Relaxed structures from a DFT study of Zr on Ag's site at the top of the slip by 1/6[11-2] on (111) in Ag (Fm-3m)

They can include metastable forms and reference structures, such as a clean host or a free molecule. Learned potentials proposed many of the starting structures, and made any amorphous part.

A guest at one site (Ag107Zr), relaxed in r2SCAN with the slip held:
108
Lattice="8.7081 -5.0276 0 0 10.0552 0 0.7547 0.4357 21.4072" pbc="T T T"
Ag 5.81 -1.678 1.133
Ag 8.709 -1.674 1.142
Ag 1.451 0.838 1.139
Ag 4.354 0.837 1.141
Ag 7.257 0.838 1.135
Ag 5.799 3.348 1.133
Ag 2.902 3.353 1.141
Ag 8.707 3.353 1.142
Ag 1.452 5.871 1.133
Ag 4.354 5.865 1.135
Ag 7.257 5.864 1.142
Ag 2.904 8.379 1.142
Ag 8.708 -3.351 3.504
Ag 4.364 -0.844 3.5
Ag 7.261 -0.839 3.51
Ag 2.901 1.675 3.505
Ag 5.802 1.673 3.507
Ag 8.709 1.68 3.509
Ag 1.451 4.201 3.5
Ag 4.349 4.188 3.507
Ag 7.247 4.184 3.499
Ag 2.904 6.708 3.51
Ag 5.81 6.702 3.509
Ag 1.452 9.216 3.504
Ag 7.268 -2.517 5.887
Ag 2.91 -0.007 5.871
Ag 5.815 -0.009 5.871
Ag 8.712 0.009 5.879
Ag 1.448 2.524 5.871
Ag 4.343 2.508 5.879
Ag 7.244 2.508 5.87
Ag 2.9 5.041 5.871
Ag 5.794 5.02 5.87
Ag 8.702 5.024 5.866
Ag 4.364 7.54 5.879
Ag 1.455 7.553 5.887
Ag 4.387 0.83 8.24
Ag 5.797 3.347 8.249
Ag 8.688 3.329 8.241
Ag 2.912 3.384 8.24
Ag 7.227 5.86 8.241
Ag 5.808 -1.679 8.254
Ag 8.706 -1.662 8.276
Zr 1.458 0.842 8.304
Ag 7.259 0.833 8.251
Ag 1.45 5.87 8.254
Ag 4.351 5.87 8.251
Ag 2.914 8.37 8.276
Ag 6.57 -2.909 10.697
Ag 5.105 -0.407 10.7
Ag 8 -0.379 10.708
Ag 3.62 2.09 10.663
Ag 6.557 2.117 10.692
Ag 2.2 4.624 10.7
Ag 5.112 4.62 10.692
Ag 8.041 4.642 10.669
Ag 0.766 7.144 10.697
Ag 3.672 7.118 10.708
Ag 2.221 -0.437 10.762
Ag 0.732 2.142 10.762
Ag 5.105 2.948 13.047
Ag 5.109 -2.077 13.069
Ag 7.995 -2.062 13.102
Ag 0.751 0.434 13.086
Ag 3.663 0.439 13.085
Ag 6.557 0.445 13.069
Ag 2.211 2.953 13.085
Ag 8.012 2.952 13.063
Ag 0.756 5.463 13.069
Ag 3.664 5.456 13.069
Ag 6.562 5.463 13.063
Ag 2.212 7.954 13.102
Ag 8.009 -3.755 15.442
Ag 3.656 -1.24 15.446
Ag 2.206 1.274 15.444
Ag 5.112 1.281 15.437
Ag 8.014 1.274 15.443
Ag 0.754 3.786 15.446
Ag 3.665 3.786 15.437
Ag 6.559 3.787 15.43
Ag 5.11 6.304 15.443
Ag 0.752 8.814 15.442
Ag 6.551 -1.232 15.451
Ag 2.208 6.289 15.451
Ag 6.561 -2.912 17.811
Ag 2.205 -0.401 17.809
Ag 5.104 -0.399 17.811
Ag 8.01 -0.402 17.814
Ag 0.755 2.11 17.809
Ag 3.657 2.111 17.808
Ag 6.561 2.115 17.808
Ag 2.207 4.619 17.811
Ag 5.113 4.624 17.808
Ag 8.011 4.625 17.805
Ag 0.758 7.138 17.811
Ag 3.657 7.138 17.814
Ag 5.11 -2.075 20.178
Ag 8.015 -2.081 20.18
Ag 0.753 0.435 20.178
Ag 3.655 0.436 20.183
Ag 6.559 0.436 20.176
Ag 2.205 2.947 20.183
Ag 5.107 2.948 20.177
Ag 8.011 2.951 20.177
Ag 0.758 5.463 20.178
Ag 3.657 5.462 20.176
Ag 6.561 5.462 20.177
Ag 2.205 7.982 20.18

A guest at one site (Ag107Zr), relaxed in r2SCAN with the slip held:
108
Lattice="8.7081 -5.0276 0 0 10.0552 0 0.7547 0.4357 21.4072" pbc="T T T"
Ag 5.806 -1.672 1.139
Ag 8.712 -1.679 1.137
Ag 1.439 0.831 1.127
Ag 4.355 0.837 1.133
Ag 7.27 0.83 1.126
Ag 8.705 3.349 1.139
Ag 2.902 3.353 1.133
Ag 5.805 3.351 1.131
Ag 1.455 5.864 1.139
Ag 4.354 5.881 1.126
Ag 7.253 5.864 1.139
Ag 2.902 8.384 1.137
Ag 8.7 -3.358 3.506
Ag 4.353 -0.829 3.513
Ag 7.266 -0.843 3.505
Ag 2.891 1.669 3.489
Ag 5.82 1.667 3.49
Ag 8.716 1.67 3.506
Ag 1.459 4.185 3.513
Ag 4.354 4.207 3.49
Ag 7.248 4.184 3.511
Ag 2.903 6.714 3.505
Ag 5.804 6.713 3.506
Ag 1.442 9.213 3.506
Ag 7.256 -2.513 5.883
Ag 2.891 -0.018 5.884
Ag 5.814 -0.019 5.885
Ag 8.707 0.001 5.884
Ag 1.43 2.513 5.884
Zr 4.356 2.515 5.89
Ag 7.279 2.514 5.884
Ag 2.891 5.045 5.885
Ag 5.817 5.046 5.884
Ag 8.708 5.028 5.883
Ag 1.452 7.54 5.883
Ag 4.354 7.54 5.884
Ag 5.803 -1.686 8.266
Ag 8.699 -1.67 8.26
Ag 1.458 0.842 8.257
Ag 4.349 0.821 8.284
Ag 7.246 0.844 8.259
Ag 2.886 3.356 8.284
Ag 5.828 3.365 8.285
Ag 8.722 3.357 8.259
Ag 1.442 5.868 8.266
Ag 4.354 5.854 8.259
Ag 7.268 5.875 8.259
Ag 2.903 8.368 8.26
Ag 6.563 -2.92 10.7
Ag 2.208 -0.403 10.7
Ag 5.114 -0.415 10.72
Ag 8.013 -0.402 10.695
Ag 0.755 2.114 10.7
Ag 3.657 2.111 10.707
Ag 6.562 2.106 10.713
Ag 2.198 4.637 10.72
Ag 5.105 4.63 10.713
Ag 8.01 4.625 10.692
Ag 0.753 7.144 10.7
Ag 3.659 7.141 10.695
Ag 5.11 -2.086 13.078
Ag 8.011 -2.078 13.075
Ag 0.753 0.435 13.066
Ag 3.658 0.437 13.07
Ag 6.562 0.432 13.073
Ag 2.207 2.95 13.07
Ag 5.11 2.95 13.071
Ag 8.013 2.952 13.07
Ag 0.748 5.468 13.078
Ag 3.655 5.467 13.073
Ag 6.564 5.464 13.07
Ag 2.206 7.977 13.075
Ag 8.015 -3.755 15.44
Ag 3.66 -1.241 15.437
Ag 6.558 -1.241 15.445
Ag 2.206 1.274 15.434
Ag 5.109 1.276 15.436
Ag 8.007 1.276 15.441
Ag 0.756 3.79 15.437
Ag 3.659 3.787 15.436
Ag 6.56 3.787 15.437
Ag 2.204 6.3 15.445
Ag 5.108 6.296 15.441
Ag 0.755 8.818 15.44
Ag 6.559 -2.917 17.807
Ag 2.206 -0.4 17.807
Ag 5.107 -0.397 17.808
Ag 8.013 -0.4 17.807
Ag 0.757 2.111 17.807
Ag 3.656 2.111 17.806
Ag 6.559 2.113 17.812
Ag 2.21 4.622 17.808
Ag 5.109 4.624 17.812
Ag 8.009 4.624 17.807
Ag 0.753 7.139 17.807
Ag 3.66 7.14 17.807
Ag 5.109 -2.071 20.169
Ag 8.012 -2.078 20.171
Ag 0.748 0.432 20.169
Ag 3.656 0.438 20.179
Ag 6.561 0.436 20.178
Ag 2.207 2.947 20.179
Ag 5.108 2.949 20.174
Ag 8.012 2.949 20.179
Ag 0.761 5.46 20.169
Ag 3.658 5.465 20.178
Ag 6.56 5.464 20.179
Ag 2.206 7.977 20.171

A guest at one site (Ag107Zr), relaxed in r2SCAN with the slip held:
108
Lattice="8.7081 -5.0276 0 0 10.0552 0 0.7547 0.4357 21.4072" pbc="T T T"
Ag 5.814 -1.681 1.135
Ag 8.714 -1.68 1.141
Ag 1.439 0.831 1.116
Ag 4.369 0.829 1.119
Ag 7.264 0.833 1.136
Ag 5.798 3.348 1.14
Ag 8.7 3.348 1.135
Ag 2.903 3.369 1.119
Ag 1.451 5.875 1.135
Ag 4.354 5.874 1.136
Ag 7.249 5.861 1.135
Ag 2.902 8.386 1.141
Ag 8.687 -3.352 3.514
Ag 4.365 -0.856 3.514
Ag 7.257 -0.838 3.514
Zr 2.902 1.676 3.513
Ag 5.827 1.676 3.514
Ag 8.708 1.676 3.514
Ag 1.441 4.208 3.514
Ag 4.365 4.208 3.514
Ag 7.257 4.19 3.514
Ag 2.903 6.703 3.514
Ag 5.805 6.704 3.514
Ag 1.441 9.199 3.514
Ag 7.249 -2.509 5.892
Ag 2.903 -0.017 5.909
Ag 5.8 0.004 5.887
Ag 8.7 0.005 5.893
Ag 1.436 2.522 5.909
Ag 4.367 2.521 5.911
Ag 7.264 2.519 5.892
Ag 2.903 5.021 5.887
Ag 5.813 5.032 5.892
Ag 8.715 5.032 5.888
Ag 1.452 7.533 5.892
Ag 4.354 7.532 5.893
Ag 5.802 -1.675 8.261
Ag 8.696 -1.67 8.273
Ag 1.453 0.839 8.269
Ag 4.355 0.837 8.267
Ag 7.253 0.84 8.262
Ag 2.902 3.353 8.267
Ag 5.818 3.359 8.271
Ag 8.712 3.353 8.26
Ag 1.45 5.863 8.261
Ag 4.354 5.861 8.262
Ag 7.259 5.868 8.26
Ag 2.902 8.366 8.273
Ag 6.561 -2.916 10.704
Ag 2.207 -0.401 10.699
Ag 5.107 -0.405 10.699
Ag 8.008 -0.397 10.706
Ag 0.756 2.112 10.699
Ag 3.66 2.113 10.698
Ag 6.562 2.111 10.7
Ag 2.203 4.626 10.699
Ag 5.109 4.628 10.7
Ag 8.01 4.625 10.698
Ag 0.755 7.14 10.704
Ag 3.66 7.133 10.706
Ag 5.107 -2.079 13.073
Ag 8.013 -2.076 13.067
Ag 0.755 0.436 13.064
Ag 3.658 0.438 13.065
Ag 6.556 0.437 13.07
Ag 2.208 2.949 13.065
Ag 5.109 2.949 13.066
Ag 8.012 2.952 13.07
Ag 0.753 5.462 13.073
Ag 3.656 5.459 13.07
Ag 6.562 5.462 13.07
Ag 2.208 7.977 13.067
Ag 8.013 -3.755 15.436
Ag 3.656 -1.236 15.436
Ag 6.561 -1.238 15.436
Ag 2.205 1.273 15.435
Ag 5.107 1.274 15.441
Ag 8.01 1.273 15.435
Ag 0.758 3.784 15.436
Ag 3.657 3.786 15.441
Ag 6.558 3.786 15.436
Ag 2.208 6.302 15.436
Ag 5.107 6.3 15.435
Ag 0.755 8.817 15.436
Ag 6.56 -2.916 17.8
Ag 2.205 -0.4 17.808
Ag 5.11 -0.402 17.807
Ag 8.017 -0.405 17.799
Ag 0.756 2.11 17.808
Ag 3.656 2.111 17.804
Ag 6.561 2.111 17.808
Ag 2.206 4.626 17.807
Ag 5.108 4.626 17.808
Ag 8.005 4.622 17.799
Ag 0.754 7.139 17.8
Ag 3.658 7.145 17.799
Ag 5.109 -2.075 20.175
Ag 8.015 -2.081 20.173
Ag 0.743 0.429 20.164
Ag 3.659 0.435 20.169
Ag 6.572 0.428 20.163
Ag 5.109 2.949 20.167
Ag 8.009 2.947 20.175
Ag 2.206 2.951 20.169
Ag 0.757 5.462 20.175
Ag 3.657 5.477 20.163
Ag 6.557 5.462 20.175
Ag 2.205 7.981 20.173

A guest at one site (Ag107Zr), relaxed in r2SCAN with the slip held:
108
Lattice="8.7081 -5.0276 0 0 10.0552 0 0.7547 0.4357 21.4072" pbc="T T T"
Ag 5.806 -1.676 1.143
Ag 8.697 -1.657 1.143
Zr 1.451 0.838 1.143
Ag 4.375 0.838 1.143
Ag 7.257 0.838 1.143
Ag 8.698 3.333 1.143
Ag 2.913 3.37 1.143
Ag 5.806 3.352 1.143
Ag 1.451 5.866 1.143
Ag 4.354 5.865 1.143
Ag 7.236 5.866 1.143
Ag 2.914 8.361 1.143
Ag 8.693 -3.343 3.539
Ag 4.348 -0.834 3.517
Ag 7.248 -0.833 3.522
Ag 2.915 1.683 3.541
Ag 5.813 1.681 3.521
Ag 8.709 1.667 3.521
Ag 1.452 4.183 3.517
Ag 4.362 4.194 3.521
Ag 7.264 4.194 3.517
Ag 2.903 6.694 3.522
Ag 5.798 6.708 3.521
Ag 1.451 9.2 3.539
Ag 7.245 -2.506 5.901
Ag 2.903 -0.002 5.895
Ag 5.802 0.003 5.891
Ag 8.707 -0.003 5.889
Ag 1.45 2.515 5.895
Ag 4.366 2.521 5.9
Ag 7.26 2.515 5.889
Ag 2.904 5.023 5.891
Ag 5.808 5.03 5.889
Ag 8.708 5.028 5.897
Ag 1.452 7.528 5.901
Ag 4.351 7.542 5.889
Ag 5.8 -1.674 8.266
Ag 8.707 -1.676 8.258
Ag 1.452 0.838 8.261
Ag 4.353 0.84 8.257
Ag 7.256 0.839 8.266
Ag 2.904 3.35 8.257
Ag 5.812 3.356 8.267
Ag 8.71 3.351 8.258
Ag 1.451 5.859 8.266
Ag 4.355 5.865 8.266
Ag 7.256 5.867 8.258
Ag 2.902 8.378 8.258
Ag 6.561 -2.914 10.696
Ag 2.206 -0.401 10.694
Ag 5.105 -0.4 10.697
Ag 8.01 -0.405 10.7
Ag 0.756 2.111 10.694
Ag 3.657 2.112 10.694
Ag 6.561 2.114 10.7
Ag 2.206 4.621 10.697
Ag 5.111 4.625 10.7
Ag 8.012 4.626 10.692
Ag 0.756 7.139 10.696
Ag 3.655 7.139 10.7
Ag 5.11 -2.076 13.064
Ag 8.014 -2.082 13.066
Ag 0.753 0.435 13.064
Ag 3.656 0.437 13.07
Ag 6.559 0.435 13.064
Ag 2.207 2.948 13.07
Ag 5.106 2.948 13.066
Ag 8.012 2.951 13.065
Ag 0.757 5.463 13.064
Ag 3.656 5.463 13.064
Ag 6.562 5.463 13.065
Ag 2.204 7.981 13.066
Ag 8.013 -3.756 15.437
Ag 3.659 -1.24 15.435
Ag 6.565 -1.243 15.428
Ag 2.205 1.273 15.432
Ag 5.109 1.273 15.437
Ag 8.011 1.274 15.429
Ag 0.755 3.788 15.435
Ag 3.657 3.788 15.437
Ag 6.554 3.784 15.428
Ag 2.206 6.307 15.428
Ag 5.109 6.301 15.429
Ag 0.754 8.817 15.437
Ag 6.563 -2.919 17.803
Ag 2.207 -0.403 17.798
Ag 5.12 -0.41 17.792
Ag 8.014 -0.403 17.804
Ag 0.754 2.113 17.798
Ag 3.657 2.111 17.797
Ag 6.558 2.109 17.805
Ag 2.205 4.639 17.792
Ag 5.106 4.625 17.805
Ag 8 4.619 17.793
Ag 0.754 7.143 17.803
Ag 3.658 7.142 17.804
Ag 5.117 -2.083 20.172
Ag 8.017 -2.082 20.177
Ag 0.742 0.428 20.153
Ag 3.672 0.427 20.155
Ag 6.567 0.431 20.172
Ag 5.102 2.946 20.177
Ag 8.003 2.946 20.172
Ag 2.206 2.967 20.155
Ag 0.755 5.473 20.172
Ag 3.657 5.472 20.172
Ag 6.553 5.458 20.172
Ag 2.206 7.984 20.177

A guest at one site (Ag107Zr), relaxed in r2SCAN with the slip held:
108
Lattice="8.7081 -5.0276 0 0 10.0552 0 0.7547 0.4357 21.4072" pbc="T T T"
Ag 8.709 -1.683 1.145
Ag 5.812 3.356 1.146
Ag 2.897 8.383 1.145
Ag 5.797 -1.671 1.151
Ag 1.464 0.845 1.169
Ag 4.361 0.843 1.15
Ag 7.257 0.829 1.15
Ag 8.708 3.335 1.168
Ag 2.91 3.356 1.15
Ag 1.451 5.856 1.151
Ag 4.347 5.87 1.15
Ag 7.242 5.874 1.168
Ag 8.707 -3.351 3.525
Ag 4.351 -0.835 3.52
Ag 7.256 -0.841 3.519
Ag 2.915 1.683 3.529
Ag 5.808 1.677 3.518
Ag 8.709 1.662 3.531
Ag 1.452 4.186 3.52
Ag 4.356 4.192 3.518
Ag 7.257 4.19 3.527
Ag 2.9 6.704 3.519
Ag 5.794 6.711 3.531
Ag 1.452 9.216 3.525
Ag 7.256 -2.514 5.887
Ag 2.902 0.002 5.885
Ag 5.806 0 5.894
Ag 8.708 -0.006 5.895
Ag 1.453 2.512 5.885
Ag 4.36 2.517 5.894
Ag 7.257 2.513 5.886
Ag 2.903 5.028 5.894
Ag 5.805 5.028 5.886
Ag 8.709 5.028 5.89
Ag 1.451 7.541 5.887
Ag 4.349 7.544 5.895
Ag 5.804 -1.678 8.259
Ag 8.71 -1.68 8.258
Ag 1.453 0.839 8.258
Ag 4.353 0.839 8.258
Ag 7.258 0.838 8.26
Ag 2.903 3.35 8.258
Ag 5.807 3.353 8.257
Ag 8.708 3.353 8.253
Ag 1.449 5.866 8.259
Ag 4.355 5.867 8.26
Ag 7.258 5.864 8.253
Ag 2.9 8.383 8.258
Ag 6.563 -2.919 10.694
Ag 2.205 -0.401 10.699
Ag 5.108 -0.403 10.692
Ag 8.014 -0.402 10.693
Ag 0.755 2.11 10.699
Ag 3.656 2.111 10.694
Ag 6.56 2.113 10.694
Ag 2.205 4.625 10.692
Ag 5.11 4.624 10.694
Ag 8.01 4.625 10.693
Ag 0.753 7.143 10.694
Ag 3.658 7.142 10.693
Ag 5.114 -2.081 13.057
Ag 8.012 -2.077 13.065
Ag 0.754 0.435 13.062
Ag 3.658 0.435 13.066
Ag 6.56 0.435 13.058
Ag 5.103 2.946 13.057
Ag 2.206 2.95 13.066
Ag 8.01 2.951 13.066
Ag 0.755 5.469 13.057
Ag 3.657 5.463 13.058
Ag 6.561 5.461 13.066
Ag 2.207 7.977 13.065
Ag 8.011 -3.752 15.427
Ag 3.669 -1.247 15.421
Ag 6.563 -1.241 15.433
Ag 2.206 1.274 15.425
Ag 5.107 1.271 15.433
Ag 8.011 1.278 15.431
Ag 0.754 3.801 15.421
Ag 3.654 3.787 15.433
Ag 6.548 3.781 15.423
Ag 2.207 6.304 15.433
Ag 5.112 6.299 15.431
Ag 0.756 8.814 15.427
Ag 6.566 -2.92 17.806
Ag 2.221 -0.411 17.784
Ag 5.116 -0.407 17.801
Ag 8.011 -0.392 17.801
Ag 0.755 2.129 17.784
Ag 3.65 2.108 17.806
Ag 6.552 2.108 17.801
Ag 2.205 4.634 17.801
Ag 5.101 4.621 17.801
Ag 7.999 4.618 17.782
Ag 0.754 7.146 17.806
Ag 3.666 7.134 17.801
Ag 5.109 -2.078 20.18
Ag 8.001 -2.06 20.18
Zr 0.755 0.436 20.18
Ag 3.679 0.436 20.179
Ag 6.56 0.436 20.18
Ag 5.109 2.95 20.18
Ag 8.001 2.931 20.18
Ag 2.217 2.968 20.179
Ag 0.755 5.463 20.18
Ag 3.657 5.463 20.18
Ag 6.539 5.463 20.18
Ag 2.217 7.959 20.18
